Relaxed surfaces of FePd8 (I4/mmm)

Miller indices refer to the conventional cell with roughly a = 8.3 Å, c = 3.9 Å. A slab's termination, or an adsorbate's site, needn't be the most stable one. Unless it was free, the lattice is the bulk crystal's, which may come from another functional.

A (301) slab (4 Fe and 32 Pd atoms, net moment 23.1 μB), relaxed in RPBE:
36
Lattice="8.412 0 0 4.206 7.2489 0 0 0 21.184" pbc="T T F"
Pd 7.031 5.694 7.131
Pd 9.793 5.694 7.131
Pd 1.443 0.819 7.172
Pd 6.969 0.819 7.172
Pd 2.844 3.22 7.171
Pd 5.568 3.22 7.171
Pd 8.412 3.247 7.176
Pd 4.206 5.631 7.202
Fe 4.206 0.806 7.359
Pd 2.829 1.65 9.426
Pd 5.583 1.65 9.426
Fe 4.206 4.047 9.426
Pd 8.412 6.459 9.422
Pd 8.412 1.605 9.494
Pd 6.971 4.04 9.456
Pd 9.853 4.04 9.456
Pd 5.577 6.437 9.481
Pd 11.247 6.437 9.481
Pd 2.765 0.003 11.728
Pd 5.647 0.003 11.728
Pd 4.206 2.439 11.69
Pd 2.835 4.855 11.703
Pd 5.577 4.855 11.703
Pd 7.035 2.393 11.758
Pd 9.788 2.393 11.758
Pd 8.412 4.833 11.762
Fe 4.206 7.245 11.758
Fe 8.412 3.237 13.825
Pd 1.362 0.824 14.013
Pd 4.206 0.796 14.008
Pd 7.05 0.824 14.013
Pd 2.763 3.224 14.012
Pd 5.649 3.224 14.012
Pd 4.206 5.661 13.981
Pd 7.031 5.598 14.053
Pd 9.793 5.598 14.053

A (301) slab with C added as an adsorbate (1 C, 4 Fe and 32 Pd atoms, net moment 21.5 μB), relaxed in RPBE with the first 18 atoms held:
37
Lattice="4.206 7.2489 0 -4.206 7.2489 0 0 0 21.184" pbc="T T F"
Pd 0 3.247 5.926
Pd -1.381 5.694 5.881
Pd 1.381 5.694 5.881
Pd -2.763 8.068 5.922
Pd 2.763 8.068 5.922
Pd -1.362 10.469 5.921
Pd 1.362 10.469 5.921
Pd 0 12.88 5.952
Fe 0 8.055 6.109
Pd 0 1.605 8.244
Pd -1.441 4.04 8.206
Pd 1.441 4.04 8.206
Pd -2.835 6.437 8.231
Pd 2.835 6.437 8.231
Pd 0 6.459 8.172
Pd -1.377 8.899 8.176
Pd 1.377 8.899 8.176
Fe 0 11.296 8.176
Pd 0 9.704 10.433
Fe 0 0.007 10.486
Pd 0 4.844 10.516
Pd -1.438 7.263 10.501
Pd 1.438 7.263 10.501
Pd -2.816 9.64 10.492
Pd 2.816 9.64 10.492
Pd -1.374 12.12 10.469
Pd 1.374 12.12 10.469
C 0 4.796 12.47
Fe 0 2.97 12.621
Pd 0 12.931 12.745
Pd -2.83 8.089 12.781
Pd 0 8.124 12.776
Pd 2.83 8.089 12.781
Pd -1.443 10.499 12.761
Pd 1.443 10.499 12.761
Pd -1.514 5.739 13.069
Pd 1.514 5.739 13.069

A (301) slab with C added as an adsorbate (1 C, 4 Fe and 32 Pd atoms, net moment 22.1 μB), relaxed in RPBE with the first 18 atoms held:
37
Lattice="4.206 7.2489 0 -4.206 7.2489 0 0 0 21.184" pbc="T T F"
Pd 0 3.247 5.926
Pd -1.381 5.694 5.881
Pd 1.381 5.694 5.881
Pd -2.763 8.068 5.922
Pd 2.763 8.068 5.922
Pd -1.362 10.469 5.921
Pd 1.362 10.469 5.921
Pd 0 12.88 5.952
Fe 0 8.055 6.109
Pd 0 1.605 8.244
Pd -1.441 4.04 8.206
Pd 1.441 4.04 8.206
Pd -2.835 6.437 8.231
Pd 2.835 6.437 8.231
Pd 0 6.459 8.172
Pd -1.377 8.899 8.176
Pd 1.377 8.899 8.176
Fe 0 11.296 8.176
Pd 1.378 12.095 10.445
Pd 1.372 2.398 10.52
Pd 0.005 4.822 10.52
Pd 1.434 7.239 10.489
Fe -4.191 7.251 10.497
Pd -1.444 7.25 10.483
Pd 2.814 9.627 10.481
Pd -0.011 9.68 10.455
Pd -1.364 12.104 10.46
Fe -0.138 3.158 12.635
Pd 0.075 12.954 12.718
Pd -1.355 5.61 12.798
Pd -2.822 8.097 12.775
Pd 0.019 8.054 12.764
Pd 2.859 8.075 12.759
Pd 1.45 10.484 12.763
Pd 1.445 5.703 12.894
Pd -1.319 10.464 12.855
C 1.243 3.917 13.479

A (301) slab with CH3 added as an adsorbate (1 C, 4 Fe, 3 H and 32 Pd atoms, net moment 23.9 μB), relaxed in RPBE with the first 18 atoms held:
40
Lattice="4.206 7.2489 0 -4.206 7.2489 0 0 0 21.184" pbc="T T F"
Pd 0 3.247 5.926
Pd -1.381 5.694 5.881
Pd 1.381 5.694 5.881
Pd -2.763 8.068 5.922
Pd 2.763 8.068 5.922
Pd -1.362 10.469 5.921
Pd 1.362 10.469 5.921
Pd 0 12.88 5.952
Fe 0 8.055 6.109
Pd 0 1.605 8.244
Pd -1.441 4.04 8.206
Pd 1.441 4.04 8.206
Pd -2.835 6.437 8.231
Pd 2.835 6.437 8.231
Pd 0 6.459 8.172
Pd -1.377 8.899 8.176
Pd 1.377 8.899 8.176
Fe 0 11.296 8.176
Pd -1.378 2.389 10.503
Pd 1.378 2.389 10.503
Pd 0 4.83 10.502
Pd -1.427 7.255 10.491
Pd 1.427 7.255 10.49
Pd 0 9.677 10.464
Pd -1.373 12.104 10.45
Pd 1.373 12.104 10.45
Fe 0 14.491 10.506
Fe 0 3.244 12.564
Pd 0 12.912 12.72
Pd -1.383 5.599 12.789
Pd 1.383 5.599 12.789
Pd -2.849 8.075 12.754
Pd 2.849 8.075 12.754
Pd -1.447 10.481 12.755
Pd 1.446 10.481 12.755
Pd 0 8.06 12.925
C 0.003 8.08 14.987
H 0.88 7.514 15.324
H -0.928 7.607 15.324
H 0.057 9.127 15.308
